Relaxed structures: amorphous W56N39Si5

A learned potential made each cell by melting and quenching, and DFT then relaxed it at 0 K.

A cell of the glass, with its volume free (N38Si5W55), relaxed in r2SCAN:
98
Lattice="10.8162 0 0 0 10.8162 0 0 0 10.8162" pbc="T T T"
W 7.566 7.213 0.31
W 6.202 4.58 0.602
W 2.43 8.489 0.557
W 7.734 2.442 0.743
W 5.136 9.133 0.888
W 3.89 3.182 1.022
W 10.321 7.76 1.099
W 4.248 6.392 1.167
N 2.843 4.933 1.27
N 6.808 10.303 1.334
W 9.301 4.833 1.374
W 10.118 1.872 1.56
N 6.073 7.491 1.575
N 5.83 2.851 1.682
W 8.813 10.424 1.731
W 1.121 3.871 1.847
W 5.538 0.878 2.029
N 0.144 5.703 1.977
N 8.683 6.849 1.981
W 2.993 0.028 2.168
N 8.12 1.529 2.53
W 0.642 9.472 2.836
N 10.322 0.277 3.1
W 7.598 5.402 3.088
W 3.104 8.201 3.091
Si 3.078 2.631 3.283
N 10.717 3.009 3.29
W 3.221 5.127 3.405
W 5.387 7.032 3.459
W 5.642 3.409 3.601
W 0.893 6.552 3.571
W 9.069 8.124 3.576
W 1.078 1.316 3.721
Si 5.281 9.663 3.746
W 8.634 3.155 3.855
N 8.283 9.981 3.867
N 7.323 7.154 4.231
W 6.961 0.888 4.279
N 1.484 8.334 4.306
W 4.117 0.906 4.747
N 7.059 4.338 4.764
N 10.093 6.781 4.752
N 3.816 9.508 4.754
W 0.846 3.937 5.039
N 1.899 5.703 5.121
W 9.881 10.552 5.153
N 5.657 2.14 5.35
Si 4.324 5.835 5.434
W 7.222 9.005 5.358
N 9.714 3.662 5.508
W 1.973 9.77 5.693
W 3.806 3.321 5.816
W 6.765 6.223 5.996
W 1.669 1.477 6.13
W 4.599 8.178 6.189
W 9.872 7.79 6.366
N 0.142 9.391 6.485
N 3.377 0.408 6.627
W 9.326 1.919 6.639
W 6.587 3.554 6.645
N 7.991 7.696 6.682
N 2.071 3.479 6.755
W 2.413 6.573 6.944
N 8.027 5.012 6.966
W 9.979 4.951 7.152
N 2.666 8.446 7.181
N 0.401 6.599 7.405
Si 8.146 10.576 7.426
N 4.74 3.454 7.594
W 4.834 5.432 7.914
W 0.584 2.875 7.959
N 5.121 8.878 7.956
W 0.251 10.73 8.023
W 3.566 10.028 8.171
W 6.847 8.061 8.262
N 2.922 5.726 8.632
Si 7.679 2.576 8.668
W 7.516 5.414 8.85
N 5.031 0.599 9.043
W 10.089 6.982 9.14
N 10.806 9.069 9.145
N 1.861 0.206 9.306
W 5.186 2.664 9.421
W 9.379 1.188 9.704
N 5.487 5.063 9.703
W 9.824 3.88 9.84
W 8.907 9.333 9.9
N 3.247 2.627 9.952
N 6.792 8.88 10.119
W 6.64 0.27 10.25
N 3.762 9.273 10.163
W 2.117 5.76 10.344
W 1.339 2.171 10.399
N 8.905 5.754 10.357
W 3.498 0.546 10.54
N 0.916 4.185 10.56
N 0.913 7.181 10.562
W 0.475 10.345 10.798

A cell of the glass, with its volume free (N40Si5W57), relaxed in r2SCAN:
102
Lattice="11.0013 0 0 0 11.0013 0 0 0 11.0013" pbc="T T T"
N 1.985 7.709 0.225
W 0.166 8.427 0.23
Si 6.118 5.878 0.411
N 2.78 3.237 0.616
N 3.55 5.414 0.747
W 9.995 2.832 0.771
W 4.532 9.976 0.828
N 0.682 10.38 0.907
W 9.572 10.829 0.907
N 7.71 0.742 1.037
N 8.178 9.234 1.05
W 4.813 3.786 1.216
W 8.594 6.004 1.262
W 6.538 8.028 1.339
N 10.303 7.045 1.508
N 3.439 0.634 1.658
N 4.51 8.076 1.656
N 0.378 3.608 1.775
N 7.854 4.343 2.076
W 2.142 4.5 2.082
W 2.4 8.146 2.081
N 9.616 1.602 2.278
W 7.493 2.326 2.34
W 7.043 10.469 2.464
W 9.048 8.368 2.719
W 5.048 1.201 2.765
W 0.434 9.636 2.814
N 5.585 3.389 2.932
Si 2.758 10.609 2.903
N 2.271 6.328 3.005
W 6.462 5.645 3.128
W 0.262 6.623 3.224
W 4.806 8.986 3.434
W 10.991 2.613 3.513
N 8.318 6.506 3.496
N 2.236 3.509 3.597
W 9.401 0.322 3.794
W 8.834 4.43 3.89
N 5.04 6.865 4.022
W 7.016 7.976 4.433
N 10.649 5.209 4.455
W 1.171 0.314 4.734
N 4.88 1.48 4.73
N 10.591 9.997 4.835
W 6.035 3.21 4.879
W 2.943 6.727 4.881
W 6.472 0.168 4.976
W 2.941 9.274 5.084
N 0.837 2.24 5.367
N 4.299 4.355 5.368
W 9.404 6.646 5.427
W 8.409 2.352 5.518
W 2.745 3.023 5.5
W 0.352 8.303 5.481
N 8.398 0.354 5.611
W 10.611 3.784 5.933
W 5.387 6.089 5.917
W 8.757 9.43 5.908
W 3.8 0.719 6.344
N 3.959 7.889 6.33
N 1.973 5.994 6.484
W 5.465 9.193 6.5
N 2.148 10.622 6.489
W 7.774 4.755 6.683
W 1.029 1.355 7.264
W 4.651 3.873 7.343
N 9.135 6.344 7.336
N 0.985 8.396 7.424
W 7.323 7.302 7.538
W 1.714 4.201 7.628
W 0.232 6.467 7.706
W 6.802 2.402 7.873
N 0.1 3.003 7.921
W 3.426 6.583 7.862
Si 7.694 9.851 8.14
W 10.28 9.174 8.311
N 6.902 0.43 8.373
W 9.249 3.371 8.427
W 2.28 9.801 8.399
N 0.388 10.9 8.447
Si 2.983 2.176 8.47
W 4.82 0.298 8.654
W 5.864 5.562 8.937
N 1.889 5.732 8.997
N 3.537 8.173 9.045
W 8.948 5.773 9.304
W 5.635 8.612 9.372
N 10.351 7.407 9.462
N 8.106 2.327 9.601
Si 5.273 3.086 9.75
W 3.185 4.396 9.921
W 8.382 8.278 10.145
N 3.234 10.632 10.087
W 1.231 0.268 10.281
N 9.852 9.674 10.263
N 5.831 10.306 10.295
W 6.704 1.101 10.376
N 10.619 1.471 10.71
W 3.522 1.596 10.864
W 7.431 3.906 10.897
N 9.485 4.585 10.895
W 3.942 7.244 10.858

A cell of the glass, with its volume free (N38Si5W55), relaxed in r2SCAN:
98
Lattice="10.8133 0 0 0 10.8133 0 0 0 10.8133" pbc="T T T"
W 1.859 7.078 0.076
N 0.349 5.592 0.247
W 5.653 3.319 0.533
N 6.05 10.535 0.586
W 9.507 1.362 0.662
W 1.425 10.064 0.718
W 2.091 4.427 0.939
N 2.122 1.044 1.193
N 3.816 2.809 1.158
W 4.153 0.516 1.267
W 4.456 6.016 1.314
W 6.879 7.747 1.316
Si 0.783 2.174 1.471
N 10.69 9.088 1.46
W 10.183 4.317 1.555
W 7.44 5.282 1.606
W 10.175 7.086 1.598
N 5.016 7.856 1.933
W 8.866 9.81 1.939
Si 8.036 2.844 1.99
W 6.645 0.875 2.095
N 5.616 4.572 2.28
W 3.229 8.725 2.299
N 3.168 5.117 2.535
N 9.153 5.702 2.719
W 1.737 6.545 2.826
N 7.305 8.843 2.946
W 4.732 2.676 3.092
W 2.18 0.689 3.278
N 8.251 0.425 3.366
W 0.339 9.092 3.444
W 10.191 1.153 3.502
W 0.907 3.506 3.557
N 2.792 2.758 3.703
W 8.08 7.028 3.913
W 5.511 7.802 3.936
W 8.952 4.063 4.047
W 4.733 0.178 4.309
W 6.108 4.859 4.33
N 0.445 7.224 4.322
W 7.243 1.933 4.549
W 3.185 4.671 4.562
N 4.506 6.235 4.59
Si 2.688 9.383 4.653
W 7.865 9.71 4.65
N 10.019 10.238 4.745
N 5.806 9.378 5.104
N 7.932 5.332 5.32
W 0.753 5.601 5.275
W 2.166 2.077 5.568
N 8.493 8.134 5.768
N 7.649 0.448 6.002
W 10.41 2.875 5.951
W 0.713 10.699 5.985
W 4.775 2.891 6.067
N 2.453 5.512 6.405
W 7.547 3.704 6.519
W 4.366 9.206 6.568
W 4.619 5.738 6.694
W 7.255 6.589 6.755
W 5.915 0.804 6.948
N 10.146 1.024 6.874
N 0.01 6.272 7.106
N 0.256 9.145 7.114
N 5.526 7.645 7.191
W 9.532 7.842 7.379
W 8.42 1.396 7.658
N 2.94 8.226 7.687
W 3.091 0.929 7.765
W 2.098 3.692 7.786
N 4.144 4.083 7.775
Si 10.536 4.614 7.833
N 6.305 5.103 7.758
N 4.645 10.5 8.034
W 1.902 6.646 8.052
W 0.422 1.649 8.441
N 7.686 3.127 8.412
N 8.353 6.362 8.389
W 1.529 9.494 8.551
W 5.686 3.142 8.698
N 7.182 0.323 8.802
N 8.786 8.857 8.762
W 4.587 7.674 9.058
N 0.657 7.572 9.249
N 1.738 0.484 9.434
N 9.66 2.01 9.51
W 3.837 5.285 9.571
W 5.365 0.624 9.672
W 6.622 5.845 9.748
N 2.38 3.854 9.803
W 9.398 5.702 9.927
N 6.36 7.858 10.094
W 7.444 9.613 10.091
W 2.867 2.006 10.233
W 8.323 3.435 10.243
W 10.157 8.667 10.267
Si 3.568 9.231 10.665
N 9.16 10.411 10.74

A cell of the glass, with its volume free (N40Si5W57), relaxed in r2SCAN:
102
Lattice="10.9897 0 0 0 10.9897 0 0 0 10.9897" pbc="T T T"
N 7.223 10.398 0.054
W 3.038 1.049 0.311
W 10.01 2.036 0.383
W 4.387 7.166 0.418
W 5.957 0.971 0.562
N 2.57 3.147 0.598
N 9.165 4.003 0.61
N 2.42 7.079 0.79
N 1.668 10.835 1.106
W 9.985 7.873 1.324
W 1.521 8.796 1.496
N 8.159 8.572 1.641
W 6.247 9.258 1.556
W 8.707 10.665 1.609
N 4.144 5.054 1.728
W 7.557 2.808 1.775
N 0.156 2.256 2.089
W 10.465 4.311 2.169
N 5.205 7.429 2.152
W 0.147 0.248 2.341
W 3.392 3.23 2.305
N 9.687 6.23 2.361
W 4.307 0.466 2.532
N 5.866 1.852 2.551
N 6.782 4.478 2.581
W 2.767 6.449 2.634
N 1.272 5.186 2.798
W 9.36 2.069 3.375
W 5.456 5.78 3.354
W 7.078 0.405 3.498
N 3.316 9.983 3.482
W 8.467 5.009 3.578
N 0.853 9.828 3.646
N 3.23 1.799 3.73
W 7.931 8.661 3.686
W 1.245 2.723 3.768
W 0.078 6.562 3.916
N 7.307 6.711 3.968
W 5.222 9.446 4.173
W 6.357 3.099 4.283
N 4.404 4.245 4.266
W 2.33 8.405 4.326
N 9.824 8.144 4.542
W 1.962 0.339 4.649
W 9.869 10.267 4.597
W 2.248 5.095 4.895
W 10.452 4.138 5.225
W 3.776 2.704 5.512
W 6.102 7.409 5.47
Si 10.732 1.569 5.592
W 8.792 6.639 5.645
N 4.023 8.419 5.576
W 5.463 0.606 5.657
W 8.284 1.403 5.715
N 1.453 6.768 5.734
Si 7.943 4.191 5.919
Si 7.444 9.792 5.855
N 3.483 0.693 6.028
W 4.923 5.09 6.101
W 0.112 8.209 6.248
Si 0.728 10.6 6.633
W 1.444 3.002 6.768
W 3.318 7.069 6.855
W 6.266 2.765 7.133
N 10.098 6.722 7.184
N 10.871 4.226 7.256
N 5.359 7.023 7.356
W 5.142 9.31 7.362
W 9.421 2.869 7.73
W 7.043 5.79 7.762
W 0.863 5.882 7.767
W 9.458 10.255 7.787
W 6.944 0.247 7.851
W 4.017 1.076 7.977
Si 3.908 3.747 7.992
N 5.561 4.442 8.046
N 2.048 1.717 8.209
N 3.347 9.877 8.156
W 1.451 9.119 8.415
N 7.573 2.05 8.648
N 2.468 7.158 8.604
W 0.256 1.07 8.801
N 7.735 7.376 8.792
W 9.735 7.792 8.818
N 8.523 4.604 8.874
W 6.863 8.989 9.316
N 10.803 2.878 9.644
W 2.168 3.233 9.613
N 1.15 5.122 9.724
W 8.425 0.494 9.945
N 4.657 0.61 9.992
W 10.184 4.913 10.03
W 3.861 9.692 10.057
W 7.781 3.252 10.174
N 4.865 5.843 10.194
W 1.08 7.173 10.164
N 1.888 9.089 10.459
W 0.115 10.301 10.615
N 9.965 6.75 10.714
N 5.455 8.643 10.699
N 5.958 3.103 10.874
W 4.398 4.18 10.862

A cell of the glass, with its volume free (N38Si5W55), relaxed in r2SCAN:
98
Lattice="10.881 0 0 0 10.881 0 0 0 10.881" pbc="T T T"
N 4.06 2.998 0.006
W 7.78 7.077 0.035
N 0.274 7.158 0.15
N 10.737 1.559 0.225
W 1.362 0.081 0.529
W 2.94 4.517 0.596
W 5.906 9.457 0.55
Si 8.574 9.704 0.691
W 4.516 6.878 0.771
N 3.367 10.324 0.789
N 5.714 0.599 1.278
W 0.033 3.308 1.285
N 6.331 7.65 1.461
W 0.009 8.941 1.504
W 8.063 3.307 1.562
W 9.664 0.825 1.749
W 10.61 6.116 1.739
N 4.665 5.118 1.809
W 2.808 8.7 1.89
N 1.402 4.857 2.009
N 2.154 1.197 2.075
N 9.474 4.557 2.172
W 4.065 0.424 2.633
W 8.14 8.159 2.588
W 7.087 10.808 2.649
W 2.94 5.941 2.814
W 2.027 3.033 2.992
N 6.791 3.332 2.961
N 9.935 7.596 2.98
W 5.503 8.463 3.183
W 4.89 4.041 3.433
W 1.198 0.045 3.535
N 8.544 1.043 3.485
N 3.994 2.36 3.48
N 6.912 7.144 3.848
W 0.838 7.633 3.84
W 10.696 4.728 4.028
W 10.232 2.036 4.134
W 3.378 9.208 4.411
N 10.874 9.372 4.538
N 3.949 5.412 4.618
W 7.549 2.439 4.657
W 9.266 10.455 4.731
W 5.666 0.056 4.78
N 9.195 3.763 4.958
W 3.189 1.281 5.222
Si 1.298 3.156 5.287
Si 7.742 7.347 5.31
N 5.288 9.014 5.325
N 5.928 3.888 5.409
W 2.033 5.658 5.439
N 2.38 7.728 5.393
N 0.043 6.285 5.463
W 1.326 9.543 6.087
N 8.304 6.002 6.261
W 0.467 1.184 6.541
W 4.456 5.038 6.541
W 5.516 2.211 6.575
W 6.935 9.309 6.606
N 7.621 2.489 6.731
W 10.064 4.73 6.697
N 8.854 10.007 6.653
N 2.315 0.281 6.929
N 5.97 0.27 6.858
N 3.656 2.85 6.883
W 7.328 4.414 7.027
W 4.008 10.024 6.969
N 4.872 6.656 7.396
W 3.039 7.598 7.394
W 1.932 3.917 7.496
W 0.43 7.044 7.492
Si 10.216 9.258 7.481
W 8.075 0.763 7.602
N 7.31 7.836 7.821
N 9.984 1.319 7.991
N 5.754 4.098 8.241
W 8.839 6.566 8.224
N 10.834 3.859 8.313
W 1.563 10.24 8.692
W 5.64 0.097 8.888
W 4.156 3.273 8.947
W 5.56 7.714 8.929
Si 2.951 5.448 9.102
W 0.736 2.138 9.211
W 7.796 9.188 9.278
W 9.782 0.273 9.735
N 2.355 1.08 9.704
W 7.239 4.711 9.717
W 0.251 5.296 9.771
W 10.373 8.622 9.824
W 3.751 9.333 9.84
N 9.071 5.593 10.053
N 5.979 6.178 10.15
W 2.052 7.412 10.083
N 1.224 3.634 10.572
W 7.304 0.883 10.679
N 7.365 3.021 10.692
W 4.179 1.108 10.798

A cell of the glass, with its volume free (N40Si5W57), relaxed in r2SCAN:
102
Lattice="11.0693 0 0 0 11.0693 0 0 0 11.0693" pbc="T T T"
N 1.034 7.428 0.325
N 2.449 5.164 0.39
W 7.913 6.341 0.42
N 4.378 6.934 0.407
W 4.1 10.509 0.658
N 8.99 0.36 0.9
N 5.202 3.66 0.996
Si 10.294 4.358 1.029
W 2.234 1.275 1.131
Si 4.749 1.896 1.101
W 7.323 3.316 1.078
W 6.668 0.255 1.155
W 2.777 6.922 1.421
W 10.253 1.938 1.507
N 8.68 4.794 1.517
W 5.454 5.7 1.522
W 1.037 9.124 1.462
N 3.229 8.958 1.653
W 1.672 4 1.928
W 8.853 8.51 2.103
N 10.709 7.99 2.564
W 5.195 9.317 2.643
N 7.275 9.903 2.607
N 8.079 6.97 2.748
N 5.687 7.42 2.72
Si 0.324 0.185 2.973
W 8.789 0.205 3.021
W 4.282 3.563 3.028
N 2.23 5.776 3.009
W 7.088 2.1 3.333
W 2.637 10.102 3.276
W 4.472 0.91 3.426
W 7.68 5.082 3.389
W 0.361 6.341 3.447
N 5.576 5.066 3.538
W 10.74 3.534 3.651
W 4.143 6.633 3.774
W 1.847 1.941 3.869
N 9.778 5.262 4.238
W 0.271 9.025 4.25
W 6.81 7.718 4.392
N 8.075 3.304 4.514
N 5.23 2.557 4.574
W 2.237 4.594 4.71
W 6.766 10.492 4.663
N 2.223 9.635 5.241
N 8.667 10.944 5.163
N 8.546 7.3 5.337
W 4.34 9.326 5.253
W 10.559 0.415 5.533
N 3.363 6.009 5.583
W 2.065 7.593 5.582
W 6.446 3.688 5.754
W 10.408 6.653 5.77
W 2.551 0.416 5.928
W 9.244 4.128 5.932
W 5.318 1.094 6.002
W 9.017 9.078 6.121
W 0.58 2.836 6.215
N 10.943 9.674 6.219
N 9.632 2.148 6.579
N 1.666 4.308 6.602
N 5.748 5.17 6.624
W 7.454 6.22 6.573
W 4.776 6.953 6.64
W 8.007 0.622 7.012
N 0.981 6.863 7.045
N 1.015 1 7.081
N 6.726 2.296 7.087
W 6.326 9.363 7.206
N 9.317 5.449 7.487
N 7.852 8.216 7.722
W 0.283 5.117 7.863
W 0.131 8.536 8.021
Si 4.158 0.343 8.075
W 10.317 1.268 8.33
W 3.876 8.909 8.436
N 4.483 6.895 8.535
N 1.96 9.159 8.481
W 5.941 1.961 8.819
W 8.846 9.833 8.806
W 8.758 6.876 8.919
N 10.796 10.458 8.885
W 1.7 0.071 9.035
N 1.428 4.212 9.242
N 10.813 6.811 9.162
N 4.495 3.216 9.329
N 7.048 5.936 9.559
W 6.22 10.505 9.628
N 7.374 3.052 9.931
N 2.131 1.787 10.08
W 6.001 4.416 10.147
W 5.542 7.405 10.083
N 4.618 9.27 10.247
W 8.349 1.367 10.273
W 0.296 2.633 10.284
W 2.909 3.611 10.298
W 0.631 5.576 10.635
W 10.231 8.029 10.73
Si 7.689 8.849 10.866
W 10.653 10.758 10.922
N 1.711 10.528 11.022
